Relaxed structures: Ni3In with Pt on 7 of 18 Ni sites and Al on 2 of 6 In sites

The cell and atoms relaxed within their starting symmetry. The learned potential PET-MAD chose the sites of any additives.

The crystal (Al2In4Ni11Pt7), relaxed in r2SCAN:
24
Lattice="6.9101 0.039 0.031 0.5775 6.8708 0.0184 0.5724 0.5158 6.9168" pbc="T T T"
Al 5.469 2.934 0.586
Ni 6.705 5.286 0.643
Pt 2.318 6.388 0.613
Ni 3.01 1.767 0.655
Ni 6.561 0.696 1.706
Pt 0.869 2.982 1.695
Pt 3.522 4.117 1.672
Al 4.738 6.431 1.774
Ni 2.041 0.87 2.783
Pt 4.476 1.864 2.827
In 1.203 5.43 2.944
Ni 5.731 4.289 2.97
Ni 2.405 3.174 3.901
Pt 3.712 5.512 4.035
In 6.896 1.985 4.095
Ni 6.048 6.583 4.151
In 3.278 1.071 5.182
Ni 4.713 3.325 5.157
Pt 7.03 4.423 5.309
Ni 1.419 6.686 5.353
In 2.609 4.422 6.288
Ni 5.059 5.656 6.336
Ni 1.195 2.117 6.444
Pt 5.713 1.099 6.475
